Relaxed structures from a DFT study of these cases:
- a Si dangling bond (backed by three O) with added F near the interface of SiO2 on Si0.75Ge0.25(110) strained to Si
- a Si dangling bond (backed by three O) near the interface of SiO2 on Si0.75Ge0.25(110) strained to Si

They can include metastable forms and reference structures, such as a clean host or a free molecule. Learned potentials proposed many of the starting structures, and made any amorphous part.

A periodic cell (FGe24H5O73Si128), relaxed in r2SCAN:
231
Lattice="10.8886 0 0 0 11.5491 0 -0.1192 0.8476 31.2664" pbc="T T T"
Si 1.517 4.093 0.544
Si 1.505 0.324 0.62
Si 7.944 2.163 0.634
Si 7.974 6.083 0.627
Si 1.472 7.899 0.643
Si 2.868 6.034 0.68
Si 2.735 9.882 0.7
Si 2.911 2.203 0.774
Si 6.693 4.137 0.831
Si 6.717 8.039 0.835
Si 8.08 9.939 0.8
Si 6.639 0.219 0.851
Si 0.012 0.303 2.502
Si 9.503 2.202 2.455
Si 0.026 4.12 2.452
Si 9.503 6.025 2.459
Ge 0.025 7.95 2.564
Si 9.548 9.923 2.613
Si 4.035 6.049 2.712
Si 3.995 9.906 2.69
Si 5.355 0.249 2.779
Si 4.056 2.184 2.787
Ge 5.412 4.126 2.805
Ge 5.402 7.997 2.788
Si 1.245 0.27 4.538
Si 8.168 2.193 4.463
Si 1.292 4.159 4.486
Si 8.209 6.043 4.489
Si 6.792 0.288 4.613
Ge 2.62 2.199 4.642
Si 2.674 6.046 4.602
Si 1.306 7.943 4.605
Ge 2.651 9.901 4.632
Ge 8.193 9.902 4.595
Si 6.864 4.129 4.655
Si 6.831 7.945 4.665
Si 10.857 0.244 6.505
Ge 9.472 2.168 6.476
Ge -0.014 4.149 6.49
Si 4.087 6.041 6.502
Si 9.503 6.087 6.462
Si -0.02 7.978 6.545
Si 5.464 0.256 6.555
Ge 4.082 2.206 6.588
Si 5.476 4.143 6.551
Si 5.44 7.97 6.565
Si 4.088 9.897 6.558
Si 9.518 9.888 6.575
Ge 8.129 6.06 8.419
Ge 1.351 0.265 8.467
Si 6.796 0.263 8.486
Si 2.708 2.218 8.528
Si 8.131 2.188 8.464
Si 1.341 4.105 8.476
Si 6.78 4.1 8.489
Ge 2.723 6.048 8.47
Si 1.343 7.993 8.473
Si 6.755 8.003 8.52
Si 2.744 9.872 8.497
Si 8.152 9.896 8.493
Si 9.495 2.184 10.389
Si -0.006 4.083 10.405
Si 4.082 6.082 10.427
Ge 9.549 6.059 10.395
Si 0.023 8.016 10.428
Si 9.519 9.897 10.41
Si -0.028 11.817 10.434
Ge 5.412 11.812 10.442
Si 4.018 2.199 10.463
Ge 5.423 4.121 10.456
Si 5.435 7.984 10.474
Si 4.041 9.86 10.466
Si 8.14 2.188 12.319
Si 1.324 4.098 12.349
Si 2.685 2.184 12.393
Si 6.788 4.09 12.411
Ge 8.141 6.049 12.383
Ge 2.683 6.061 12.351
Si 1.314 8.016 12.404
Si 6.751 7.989 12.432
Si 2.713 9.896 12.415
Ge 8.169 9.895 12.383
Si 1.35 11.802 12.357
Si 6.782 11.831 12.398
Si 4.062 2.167 14.304
Ge 9.526 2.212 14.252
Si 0.014 4.147 14.295
Si 5.432 4.068 14.331
Ge 4.106 6.062 14.33
Si 9.535 6.059 14.308
Ge 0.022 11.777 14.347
Si 5.425 11.821 14.321
Si -0.022 7.976 14.353
Si 5.433 8.029 14.392
Si 4.038 9.915 14.387
Si 9.492 9.861 14.373
Si 1.462 4.094 16.154
Ge 8.085 6.049 16.2
Si 2.784 2.163 16.263
Ge 8.207 2.188 16.271
Si 6.745 4.086 16.27
Si 2.735 6.029 16.264
Si 8.087 9.904 16.261
Si 1.359 11.843 16.337
Si 6.761 11.822 16.254
Ge 1.313 7.967 16.362
Si 6.699 8.014 16.387
Si 2.718 9.918 16.377
Si 0.195 4.189 18.072
Si 9.524 5.935 18.057
Si 4.118 2.174 18.217
Si 9.671 2.32 18.181
Si 5.447 4.104 18.242
Si 4.038 5.986 18.205
Si 9.419 9.964 18.171
Si 5.458 11.792 18.213
Si 10.674 7.969 18.252
Si -0.027 11.806 18.266
Si 5.296 7.939 18.365
Si 4.009 9.967 18.381
H 3.192 2.161 19.39
O 8.628 2.747 19.387
O 8.604 5.501 19.362
O 1.051 4.333 19.491
O 6.444 11.731 19.534
O 6.388 4.104 19.604
O 3.101 5.994 19.559
O 8.533 10.097 19.561
O 0.862 11.578 19.635
O 6.109 7.669 19.797
O 3.132 10.263 19.761
Si 7.969 4.124 19.941
Si 1.917 5.336 20.431
Si 0.284 7.919 20.535
Si 7.436 10.86 20.464
Si 1.781 10.642 20.589
O 1.013 6.542 21.017
O 1.083 9.249 21.013
H 9.845 7.954 21.178
Si 6.119 8.189 21.324
O 6.657 9.716 21.305
O 8.284 4.123 21.5
O 8.102 11.897 21.508
O 2.523 4.509 21.667
O 4.637 8.219 21.997
O 1.986 11.458 21.958
O 6.996 7.212 22.296
O 3.126 2.1 22.587
O 4.978 3.987 22.574
Si 3.383 3.691 22.734
Si 7.722 0.838 23.004
O 6.631 2.02 23.005
Si 8.748 4.6 22.951
O 9.204 6.162 23.016
Si 2.112 0.98 23.16
O 9.995 3.72 23.453
Si 8.113 7.271 23.486
O 0.736 1.692 23.636
Si 6.107 3.419 23.606
Si 4.454 8.336 23.603
O 8.431 8.865 23.659
O 9.06 1.273 23.77
O 7.395 4.378 23.834
O 7.036 11.161 23.766
O 3.212 9.276 23.982
Si 10.236 2.29 24.178
O 4.131 6.861 24.212
O 5.829 8.926 24.246
O 2.952 4.06 24.262
Si 7.238 9.714 24.397
O 2.708 11.778 24.471
H 0.381 9.216 24.829
O 0.799 10.08 24.84
O 5.359 3.285 25.044
O 7.834 6.85 25.048
Si 2.4 10.268 24.974
Si 3.91 3.8 25.554
Si 3.615 6.693 25.743
O 10.148 2.536 25.785
O 2.013 6.965 25.84
O 7.598 9.928 25.963
O 10.3 7.167 26.114
O 9.096 4.888 26.333
O 4.005 5.232 26.315
Si 8.823 6.48 26.28
F 6.608 0.748 26.432
O 3.272 2.682 26.51
O 2.882 10.023 26.509
O 4.378 7.836 26.583
Si 0.815 7.043 26.921
Si 9.486 3.442 26.952
Si 6.77 10.843 27.008
O 5.323 10.237 27.232
Si 4.067 9.253 27.295
O 8.155 2.811 27.629
O 8.15 7.049 27.632
O 1.395 1.316 27.79
Si 2.671 2.289 27.942
O 0.893 5.772 27.889
O 1.017 8.32 27.878
O 10.505 3.588 28.206
O 7.501 10.922 28.431
O 9.886 12.052 28.549
O 2.201 3.641 28.711
O 9.692 9.449 28.704
O 3.761 1.493 28.841
Si 0.816 4.469 28.819
O 7.404 4.962 28.929
O 3.837 8.86 28.852
Si 7.474 3.361 28.989
Si 7.44 6.559 28.992
Si 0.56 12.138 28.961
O 5.948 2.856 29.082
O 5.93 7.151 29.076
Si 0.367 9.195 29.053
O 1.126 10.626 29.128
Si 8.953 10.839 29.09
Si 4.819 2.072 29.915
Si 4.771 7.981 29.851
O 8.327 2.915 30.31
O 8.329 6.999 30.288
O 0.681 1.345 30.391
O 0.568 4.869 30.368
O 0.486 8.519 30.515
O 3.802 6.966 30.664
O 8.867 10.923 30.695
O 5.534 0.909 30.78
H 3.565 10.752 30.831
O 4.012 3.054 30.917
O 5.518 9.005 30.853
H 5.6 5.026 30.981

A periodic cell (FGe24H5O73Si128), relaxed in HSE06:
231
Lattice="10.8886 0 0 0 11.5491 0 -0.1192 0.8476 31.2664" pbc="T T T"
Si 1.504 0.325 0.65
Si 1.51 4.093 0.558
Si 7.964 6.089 0.641
Si 7.937 2.172 0.662
Si 2.859 6.037 0.692
Si 1.467 7.904 0.661
Si 2.73 9.883 0.729
Si 2.905 2.207 0.797
Si 8.061 9.946 0.812
Si 6.628 0.231 0.872
Si 6.687 4.144 0.854
Si 6.704 8.041 0.85
Si 0.002 0.307 2.52
Si 9.497 2.207 2.476
Si 0.016 4.125 2.462
Si 9.493 6.028 2.472
Ge 0.014 7.954 2.577
Si 9.538 9.929 2.619
Si 4.024 6.053 2.725
Si 3.989 9.911 2.713
Si 5.345 0.254 2.799
Si 4.052 2.188 2.805
Ge 5.405 4.133 2.827
Ge 5.391 7.999 2.805
Si 8.159 2.197 4.475
Si 1.282 4.166 4.493
Si 8.203 6.048 4.499
Si 1.234 0.273 4.551
Si 6.785 0.293 4.626
Si 2.665 6.051 4.612
Si 1.297 7.946 4.617
Ge 8.185 9.907 4.603
Ge 2.608 2.204 4.654
Si 6.861 4.135 4.672
Si 6.826 7.947 4.678
Ge 2.641 9.906 4.65
Si 10.848 0.246 6.514
Ge 9.465 2.171 6.485
Ge -0.022 4.154 6.497
Si 4.082 6.045 6.506
Si 9.497 6.093 6.467
Si 5.458 0.259 6.565
Ge 4.077 2.211 6.595
Si 5.47 4.148 6.56
Si 5.433 7.974 6.573
Si 10.861 7.983 6.554
Si 4.084 9.9 6.57
Si 9.511 9.891 6.582
Ge 8.121 6.065 8.421
Ge 1.346 0.268 8.472
Si 6.791 0.267 8.491
Si 2.701 2.223 8.534
Si 8.123 2.191 8.47
Si 1.335 4.108 8.48
Si 6.773 4.103 8.494
Ge 2.716 6.053 8.473
Si 1.337 8 8.476
Si 6.747 8.01 8.525
Si 2.739 9.874 8.503
Si 8.144 9.9 8.496
Si 9.488 2.188 10.39
Si -0.012 4.085 10.406
Si 4.077 6.089 10.428
Ge 9.546 6.064 10.394
Si 0.018 8.024 10.428
Si 9.513 9.902 10.408
Si -0.036 11.821 10.435
Ge 5.404 11.815 10.443
Si 4.009 2.203 10.465
Ge 5.415 4.126 10.458
Si 5.43 7.989 10.478
Si 4.035 9.861 10.469
Si 8.133 2.193 12.315
Si 1.319 4.101 12.345
Ge 2.675 6.067 12.348
Si 2.676 2.187 12.39
Si 6.783 4.094 12.408
Ge 8.136 6.054 12.379
Si 1.307 8.024 12.401
Si 6.744 7.994 12.432
Si 2.708 9.901 12.414
Ge 8.163 9.9 12.381
Si 1.345 11.804 12.351
Si 6.777 11.836 12.397
Ge 9.524 2.217 14.242
Si 4.057 2.171 14.293
Si 5.424 4.071 14.321
Si 0.012 4.154 14.289
Ge 4.102 6.068 14.325
Si 9.534 6.065 14.299
Si -0.026 7.982 14.347
Ge 0.019 11.779 14.34
Si 5.419 11.826 14.315
Si 5.428 8.037 14.39
Si 4.032 9.921 14.382
Si 9.486 9.863 14.37
Si 1.463 4.098 16.142
Si 2.782 2.168 16.249
Si 6.743 4.09 16.249
Ge 8.076 6.057 16.184
Si 6.756 11.826 16.244
Ge 8.203 2.192 16.259
Si 2.731 6.035 16.259
Si 8.078 9.909 16.253
Si 1.359 11.849 16.325
Ge 1.306 7.973 16.356
Si 6.69 8.022 16.385
Si 2.712 9.923 16.366
Si 9.519 5.938 18.038
Si 0.194 4.197 18.056
Si 4.121 2.179 18.195
Si 9.674 2.328 18.164
Si 5.451 4.104 18.217
Si 4.041 5.982 18.195
Si 10.657 7.976 18.239
Si 9.413 9.977 18.159
Si -0.027 11.815 18.247
Si 5.453 11.794 18.199
Si 5.283 7.946 18.363
Si 3.998 9.976 18.37
O 8.604 5.498 19.34
H 3.199 2.173 19.368
O 8.643 2.751 19.377
O 1.045 4.343 19.474
O 8.535 10.124 19.55
O 6.431 11.726 19.521
O 6.397 4.097 19.572
O 3.116 5.966 19.552
O 0.858 11.592 19.616
O 3.125 10.286 19.745
O 6.086 7.681 19.797
Si 7.973 4.124 19.92
Si 1.916 5.335 20.417
Si 0.284 7.926 20.516
Si 7.429 10.869 20.453
Si 1.772 10.656 20.57
O 1.027 6.555 20.986
O 1.08 9.258 20.978
H 9.858 7.954 21.181
Si 6.116 8.198 21.322
O 6.663 9.717 21.289
O 8.278 4.131 21.479
O 8.08 11.909 21.501
O 2.497 4.512 21.664
O 1.952 11.461 21.948
O 4.641 8.234 22.005
O 6.993 7.224 22.294
O 3.076 2.102 22.573
O 4.945 3.965 22.561
Si 3.351 3.684 22.727
Si 8.721 4.598 22.936
Si 7.7 0.834 22.999
O 6.611 2.015 23.008
O 9.184 6.157 23.011
Si 2.072 0.979 23.153
O 9.952 3.709 23.451
Si 8.104 7.27 23.489
O 0.698 1.684 23.637
Si 6.079 3.415 23.593
Si 4.456 8.345 23.609
O 8.428 8.861 23.664
O 7.018 11.149 23.747
O 9.032 1.263 23.776
O 7.357 4.387 23.801
O 3.229 9.301 23.984
Si 10.202 2.285 24.181
O 4.105 6.878 24.213
O 2.933 4.053 24.256
O 5.835 8.913 24.256
Si 7.236 9.713 24.394
O 2.682 11.787 24.461
H 0.417 9.188 24.811
O 0.812 10.058 24.856
O 5.338 3.29 25.032
Si 2.407 10.278 24.978
O 7.836 6.849 25.051
Si 3.892 3.803 25.545
Si 3.595 6.699 25.742
O 10.116 2.539 25.785
O 1.995 6.967 25.854
O 7.603 9.95 25.952
O 10.289 7.155 26.142
O 9.069 4.886 26.344
O 3.988 5.236 26.297
Si 8.81 6.477 26.293
F 6.573 0.745 26.434
O 3.259 2.692 26.511
O 2.908 10.043 26.507
O 4.358 7.832 26.588
Si 0.806 7.051 26.942
Si 9.475 3.447 26.962
Si 6.773 10.846 27.006
Si 4.072 9.251 27.3
O 5.346 10.208 27.251
O 8.13 7.045 27.641
O 8.159 2.817 27.666
O 1.405 1.322 27.822
O 0.898 5.798 27.926
O 1.005 8.338 27.884
Si 2.675 2.303 27.95
O 10.514 3.608 28.193
O 7.521 10.943 28.415
O 9.9 12.059 28.581
O 2.203 3.656 28.709
O 9.695 9.462 28.732
O 3.776 1.522 28.843
Si 0.819 4.48 28.828
O 3.84 8.859 28.856
Si 7.48 3.372 29.023
O 7.406 4.969 28.957
Si 7.43 6.563 29.008
Si 0.572 12.141 28.989
O 5.957 2.872 29.122
O 5.92 7.146 29.094
Si 0.369 9.205 29.069
O 1.132 10.63 29.149
Si 8.955 10.851 29.103
Si 4.817 2.091 29.936
Si 4.763 7.981 29.863
O 8.329 2.934 30.344
O 8.313 7.007 30.305
O 0.692 1.339 30.42
O 0.571 4.856 30.381
O 0.494 8.529 30.528
O 3.789 6.975 30.677
O 8.831 10.932 30.702
O 5.52 0.927 30.806
O 3.996 3.061 30.934
O 5.51 8.999 30.867
H 3.562 10.755 30.863
H 5.59 5.028 31.008

A periodic cell (FGe24H6O73Si128, charge -1), relaxed in r2SCAN:
232
Lattice="10.8886 0 0 0 11.5491 0 -0.1192 0.8476 31.2664" pbc="T T T"
Si 1.453 0.295 0.357
Si 1.491 4.076 0.528
Si 7.915 2.147 0.632
Si 7.938 6.061 0.633
Si 1.45 7.871 0.616
Si 2.687 9.866 0.625
Si 2.857 2.161 0.718
Si 2.844 6.014 0.672
Si 6.658 4.116 0.827
Si 6.612 0.199 0.853
Si 6.657 7.996 0.872
Si 8.012 9.886 0.872
Si 0.009 0.278 2.377
Si 9.485 2.17 2.438
Si -0.003 4.098 2.439
Si 9.477 6.006 2.452
Ge -0.009 7.938 2.538
Si 3.93 9.89 2.644
Si 9.524 9.919 2.634
Si 3.994 6.01 2.71
Si 5.306 0.223 2.768
Si 3.99 2.145 2.753
Ge 5.362 4.083 2.79
Ge 5.327 7.97 2.8
Si 8.139 2.167 4.441
Si 1.196 0.249 4.466
Si 1.253 4.134 4.476
Si 8.167 6.022 4.47
Si 6.752 0.269 4.599
Ge 2.577 2.171 4.623
Si 6.828 4.099 4.632
Si 2.631 6.021 4.593
Si 1.27 7.925 4.582
Ge 2.61 9.889 4.602
Ge 8.16 9.887 4.601
Si 6.793 7.93 4.651
Si 9.466 6.068 6.443
Si 5.43 0.239 6.543
Si 10.828 0.225 6.46
Ge 9.438 2.145 6.46
Si 5.444 4.121 6.533
Ge 10.836 4.129 6.479
Si 4.055 6.023 6.486
Si 10.836 7.96 6.526
Si 4.05 9.882 6.533
Ge 4.045 2.187 6.567
Si 5.407 7.955 6.552
Si 9.486 9.872 6.572
Ge 1.319 0.251 8.433
Si 8.102 2.171 8.45
Ge 8.098 6.046 8.404
Si 6.765 0.248 8.473
Si 2.677 2.204 8.512
Si 1.308 4.09 8.463
Si 6.749 4.083 8.472
Ge 2.695 6.032 8.457
Si 1.313 7.978 8.455
Si 6.723 7.991 8.508
Si 2.714 9.858 8.477
Si 8.123 9.882 8.489
Si 3.989 2.188 10.449
Si 9.468 2.173 10.376
Si -0.032 4.073 10.396
Ge 5.397 4.11 10.443
Ge 9.521 6.048 10.379
Si 4.055 6.071 10.415
Si -0.002 8.005 10.415
Si 4.012 9.849 10.45
Si 9.493 9.887 10.402
Ge 5.384 11.801 10.431
Si 10.837 11.806 10.412
Si 5.409 7.974 10.465
Si 8.117 2.182 12.308
Si 1.301 4.092 12.341
Ge 2.662 6.054 12.342
Si 1.326 11.796 12.339
Si 2.663 2.178 12.383
Si 6.764 4.084 12.4
Ge 8.119 6.043 12.37
Si 1.291 8.009 12.393
Si 6.726 7.983 12.422
Si 2.691 9.89 12.404
Ge 8.147 9.889 12.377
Si 6.758 11.824 12.388
Ge 9.506 2.212 14.241
Si 4.042 2.166 14.294
Si -0.003 4.146 14.292
Si 5.414 4.067 14.325
Ge 4.085 6.06 14.324
Si 9.516 6.058 14.295
Si -0.039 7.974 14.346
Ge 0.004 11.775 14.334
Si 5.406 11.82 14.313
Si 5.414 8.027 14.386
Si 4.017 9.914 14.378
Si 9.472 9.859 14.365
Si 1.445 4.097 16.155
Ge 8.072 6.052 16.19
Si 6.747 11.825 16.244
Si 2.768 2.165 16.256
Ge 8.194 2.193 16.264
Si 6.729 4.09 16.266
Si 2.72 6.032 16.262
Si 8.07 9.906 16.255
Si 1.341 11.846 16.326
Ge 1.295 7.97 16.359
Si 6.681 8.016 16.383
Si 2.703 9.921 16.372
Si 9.513 5.944 18.048
Si 0.187 4.197 18.081
Si 4.106 2.179 18.21
Si 9.658 2.329 18.177
Si 5.434 4.11 18.242
Si 4.025 5.993 18.206
Si 9.403 9.969 18.165
Si 5.452 11.8 18.206
Si 10.661 7.977 18.254
Si -0.043 11.813 18.257
Si 5.285 7.947 18.369
Si 3.999 9.979 18.379
O 8.576 5.513 19.339
H 3.181 2.163 19.383
O 8.609 2.757 19.376
O 1.042 4.341 19.501
O 6.444 11.748 19.521
O 6.375 4.109 19.606
O 3.088 5.999 19.558
O 8.518 10.104 19.554
O 0.853 11.591 19.618
O 6.102 7.681 19.793
O 3.128 10.294 19.754
Si 7.957 4.137 19.938
Si 1.908 5.349 20.444
Si 0.275 7.94 20.542
Si 7.424 10.87 20.461
Si 1.775 10.667 20.585
O 0.998 6.557 21.011
O 1.085 9.267 20.993
H 9.837 7.984 21.182
Si 6.108 8.201 21.326
O 6.632 9.734 21.291
O 8.305 4.149 21.486
O 8.095 11.896 21.508
O 2.518 4.541 21.687
O 1.972 11.496 21.942
O 4.623 8.232 21.981
O 6.996 7.229 22.286
O 3.12 2.13 22.569
O 4.98 4.007 22.566
Si 3.386 3.714 22.75
Si 8.76 4.632 22.943
Si 7.727 0.852 23.004
O 6.642 2.042 22.974
O 9.202 6.196 23.003
Si 2.119 1.005 23.162
O 10.007 3.75 23.439
Si 8.112 7.306 23.486
O 0.744 1.718 23.641
Si 6.118 3.437 23.588
Si 4.436 8.373 23.592
O 8.402 8.902 23.642
O 9.074 1.303 23.739
O 7.401 4.4 23.81
O 7.043 11.203 23.808
O 3.198 9.32 23.944
Si 10.242 2.32 24.174
O 4.121 6.896 24.193
O 5.813 8.967 24.22
O 2.981 4.068 24.284
Si 7.228 9.737 24.424
O 2.741 11.802 24.449
O 0.823 9.968 24.825
O 5.39 3.283 25.03
O 7.823 6.874 25.037
Si 2.393 10.291 24.968
Si 3.96 3.832 25.573
H 0.322 10.305 25.591
Si 3.631 6.724 25.736
O 10.123 2.56 25.773
O 2.027 6.925 25.846
O 7.589 9.911 25.987
O 10.286 7.139 26.111
O 9.033 4.887 26.308
O 4.095 5.278 26.291
Si 8.807 6.489 26.276
O 2.893 10.06 26.496
O 3.358 2.751 26.574
O 4.387 7.884 26.554
H 6.783 12.251 26.596
Si 9.461 3.462 26.945
Si 0.809 7.06 26.901
Si 6.804 10.864 27.06
F 0.156 11.117 27.099
O 5.312 10.306 27.196
Si 4.079 9.3 27.278
O 8.135 2.809 27.619
O 8.125 7.045 27.63
O 1.4 1.433 27.688
O 1.021 8.344 27.838
O 0.869 5.81 27.907
Si 2.663 2.345 27.97
O 10.478 3.632 28.188
O 7.453 10.755 28.532
Si 0.481 11.975 28.589
O 2.204 3.711 28.728
Si 0.793 4.497 28.818
O 3.853 8.88 28.832
O 9.693 9.413 28.776
O 9.728 12.101 28.786
O 3.732 1.512 28.865
O 7.385 4.954 28.927
Si 7.467 3.354 28.99
Si 7.415 6.553 28.987
Si 0.383 9.181 29.05
O 5.947 2.834 29.086
O 5.901 7.13 29.071
O 1.142 10.592 29.241
Si 8.917 10.777 29.189
Si 4.748 7.977 29.838
Si 4.806 2.07 29.923
O 0.769 1.321 30.122
O 8.313 2.925 30.318
O 8.286 6.989 30.298
O 0.516 4.877 30.372
O 0.518 8.414 30.481
O 3.764 6.969 30.646
O 5.508 0.894 30.785
H 3.584 10.662 30.819
O 8.82 10.754 30.8
O 4.026 3.067 30.936
O 5.497 8.975 30.865
H 5.573 5.026 30.972

A periodic cell (FGe24H6O73Si128, charge -1), relaxed in r2SCAN:
232
Lattice="10.8886 0 0 0 11.5491 0 -0.1192 0.8476 31.2664" pbc="T T T"
Si 7.944 2.177 0.631
Si 1.518 4.109 0.57
Si 7.973 6.107 0.622
Si 1.465 7.929 0.623
Si 1.563 0.364 0.683
Si 2.861 6.059 0.653
Si 2.75 9.898 0.708
Si 8.116 9.937 0.662
Si 6.663 0.213 0.823
Si 2.949 2.247 0.817
Si 6.706 4.156 0.843
Si 6.713 8.065 0.809
Si 0.013 0.311 2.513
Si 9.508 2.215 2.455
Si 0.023 4.139 2.466
Si 9.506 6.05 2.459
Ge 0.027 7.977 2.554
Si 9.529 9.938 2.552
Si 4.042 6.077 2.691
Si 4.019 9.919 2.691
Si 5.392 0.256 2.773
Si 4.107 2.205 2.809
Ge 5.431 4.161 2.819
Ge 5.427 8.012 2.786
Si 1.25 0.28 4.542
Si 8.173 2.208 4.463
Si 1.303 4.173 4.488
Si 8.223 6.064 4.495
Si 6.806 0.297 4.618
Ge 2.632 2.209 4.637
Si 2.682 6.066 4.587
Si 1.31 7.961 4.596
Ge 2.663 9.915 4.627
Ge 8.209 9.915 4.568
Si 6.88 4.152 4.665
Si 6.843 7.962 4.669
Si -0.024 0.255 6.509
Ge 9.479 2.181 6.476
Ge -0.003 4.16 6.493
Si 4.091 6.056 6.493
Si 9.517 6.1 6.465
Si -0.008 7.993 6.544
Si 5.47 0.266 6.556
Ge 4.086 2.217 6.589
Si 5.48 4.156 6.553
Si 5.447 7.983 6.564
Si 4.091 9.909 6.559
Si 9.523 9.899 6.561
Ge 8.136 6.069 8.42
Ge 1.353 0.274 8.472
Si 6.8 0.272 8.488
Si 2.713 2.227 8.532
Si 8.135 2.197 8.463
Si 1.345 4.113 8.481
Si 6.782 4.11 8.492
Ge 2.727 6.058 8.466
Si 1.347 8.004 8.475
Si 6.758 8.012 8.521
Si 2.748 9.882 8.499
Si 8.157 9.904 8.485
Si 9.493 2.191 10.392
Si -0.005 4.089 10.41
Si 4.082 6.089 10.425
Ge 9.548 6.065 10.401
Si 0.024 8.023 10.431
Si 9.517 9.903 10.409
Si -0.028 11.823 10.437
Ge 5.414 11.818 10.446
Si 4.019 2.204 10.469
Ge 5.424 4.128 10.459
Si 5.438 7.99 10.476
Si 4.043 9.866 10.47
Si 8.136 2.192 12.322
Ge 2.68 6.065 12.349
Si 2.684 2.187 12.399
Si 1.322 4.101 12.355
Si 6.784 4.094 12.417
Ge 8.14 6.052 12.39
Si 1.31 8.02 12.411
Si 6.747 7.991 12.436
Si 2.712 9.9 12.419
Ge 8.166 9.898 12.387
Si 1.347 11.805 12.36
Si 6.778 11.834 12.406
Si 4.055 2.166 14.313
Ge 9.52 2.213 14.255
Si 0.01 4.147 14.303
Si 5.424 4.069 14.336
Ge 4.097 6.063 14.331
Si 9.531 6.06 14.318
Ge 0.017 11.777 14.349
Si 5.421 11.822 14.332
Si -0.027 7.978 14.361
Si 5.427 8.029 14.396
Si 4.031 9.916 14.395
Si 9.485 9.862 14.382
Si 1.452 4.09 16.167
Ge 8.08 6.047 16.212
Si 2.772 2.157 16.273
Ge 8.202 2.189 16.274
Si 6.737 4.086 16.274
Si 2.72 6.028 16.262
Si 8.079 9.902 16.273
Si 1.343 11.837 16.343
Si 6.756 11.822 16.267
Ge 1.298 7.968 16.378
Si 6.691 8.012 16.391
Si 2.71 9.916 16.386
Si 0.188 4.184 18.09
Si 9.514 5.928 18.076
Si 4.11 2.169 18.225
Si 9.66 2.316 18.19
Si 5.434 4.102 18.243
Si 4.025 5.984 18.198
Si 9.387 9.953 18.202
Si 5.458 11.789 18.231
Si 10.658 7.965 18.274
Si -0.052 11.795 18.269
Si 5.289 7.931 18.367
Si 4.006 9.965 18.389
H 3.186 2.16 19.398
O 8.609 2.737 19.388
O 8.596 5.487 19.378
O 1.045 4.326 19.508
O 3.079 6 19.542
O 6.374 4.101 19.604
O 8.495 10.077 19.588
O 0.854 11.57 19.622
O 6.435 11.729 19.555
O 6.1 7.637 19.788
O 3.128 10.272 19.76
Si 7.952 4.112 19.957
Si 1.917 5.336 20.441
Si 7.39 10.826 20.503
Si 0.279 7.918 20.557
Si 1.775 10.647 20.589
O 1.01 6.538 21.027
O 1.086 9.249 21.007
H 9.845 7.959 21.206
Si 6.054 8.143 21.328
O 6.567 9.683 21.297
O 8.258 4.094 21.513
O 8.054 11.83 21.573
O 2.551 4.521 21.664
O 4.538 8.131 21.924
O 1.966 11.483 21.939
O 6.935 7.164 22.29
O 3.12 2.108 22.574
O 4.992 3.966 22.59
Si 3.393 3.692 22.745
Si 8.736 4.582 22.962
O 9.161 6.153 22.989
Si 7.71 0.792 23.077
O 6.613 1.975 23.052
Si 2.111 0.987 23.159
O 9.999 3.72 23.446
Si 8.062 7.25 23.482
Si 4.332 8.31 23.533
O 0.744 1.702 23.647
Si 6.104 3.386 23.637
O 8.328 8.845 23.646
O 9.068 1.28 23.768
O 7.397 4.337 23.857
O 3.087 9.252 23.895
O 7.053 11.147 23.9
O 5.71 8.936 24.086
Si 10.239 2.293 24.191
O 4.042 6.853 24.194
O 2.953 4.062 24.265
Si 7.122 9.645 24.447
O 2.731 11.761 24.435
O 0.754 10.169 24.823
O 7.826 6.816 25.044
Si 2.362 10.261 24.952
O 5.344 3.27 25.068
H 0.227 9.453 25.183
Si 3.9 3.817 25.571
O 10.155 2.56 25.791
Si 3.618 6.724 25.762
O 2.018 6.967 25.916
O 7.323 9.63 26.02
O 10.302 7.209 26.133
O 9.12 4.91 26.33
O 4.024 5.254 26.311
Si 8.831 6.503 26.284
O 3.237 2.712 26.523
O 4.428 7.874 26.54
O 2.862 9.976 26.46
H 6.667 12.181 26.501
Si 9.489 3.463 26.959
Si 0.806 7.104 26.973
F 8.751 11.215 27.041
Si 6.874 10.846 27.072
O 5.279 10.372 27.209
Si 4.119 9.311 27.256
O 8.143 2.843 27.621
O 8.156 7.056 27.636
O 1.355 1.377 27.843
O 1.025 8.402 27.892
Si 2.637 2.337 27.964
O 0.829 5.859 27.981
O 10.495 3.63 28.219
O 9.707 9.522 28.632
O 2.194 3.719 28.701
O 7.254 10.77 28.692
Si 0.794 4.515 28.847
O 3.844 8.866 28.807
O 9.858 12.243 28.806
O 3.734 1.553 28.861
O 7.382 4.984 28.931
Si 8.874 10.918 28.883
Si 7.474 3.386 28.991
Si 7.442 6.582 28.993
O 5.955 2.865 29.1
O 5.937 7.173 29.095
Si 0.342 9.284 29.054
Si 0.537 12.226 29.057
O 1.108 10.709 29.188
Si 4.749 7.998 29.828
Si 4.804 2.109 29.926
O 8.335 2.967 30.314
O 8.341 6.998 30.293
O 0.55 4.856 30.413
O 0.808 1.463 30.453
O 0.47 8.569 30.509
O 3.764 6.966 30.617
O 8.905 10.861 30.6
O 5.482 0.946 30.817
H 3.571 10.779 30.833
O 4.012 3.115 30.925
O 5.443 8.989 30.899
H 5.597 5.054 31.007
